Relaxed surfaces of PtCr2O8 (P-3)

Miller indices refer to the conventional cell with roughly a = 4.8 Å, c = 7.7 Å. A slab's termination, or an adsorbate's site, needn't be the most stable one. Unless it was free, the lattice is the bulk crystal's, which may come from another functional.

A (0001) slab (4 Cr, 16 O and 2 Pt atoms), relaxed in r2SCAN+rVV10:
22
Lattice="4.9597 0 0 -2.4799 4.2953 0 0 0 27.6837" pbc="T T F"
O 2.48 1.432 7.147
Cr 2.48 1.432 8.704
O 1.567 0.118 9.231
O 4.074 1.298 9.231
O 1.798 2.879 9.231
Pt 0 0 10.417
O 0.678 1.418 11.601
O -1.591 2.999 11.601
O 0.913 4.173 11.601
Cr 0 2.864 12.132
O 0 2.864 13.694
O 2.48 1.432 13.989
Cr 2.48 1.432 15.552
O 1.567 0.122 16.083
O 4.071 1.296 16.083
O 1.802 2.877 16.083
Pt 0 0 17.267
O 0.682 1.416 18.453
O -1.595 2.997 18.453
O 0.913 4.178 18.453
Cr 0 2.864 18.98
O 0 2.864 20.537
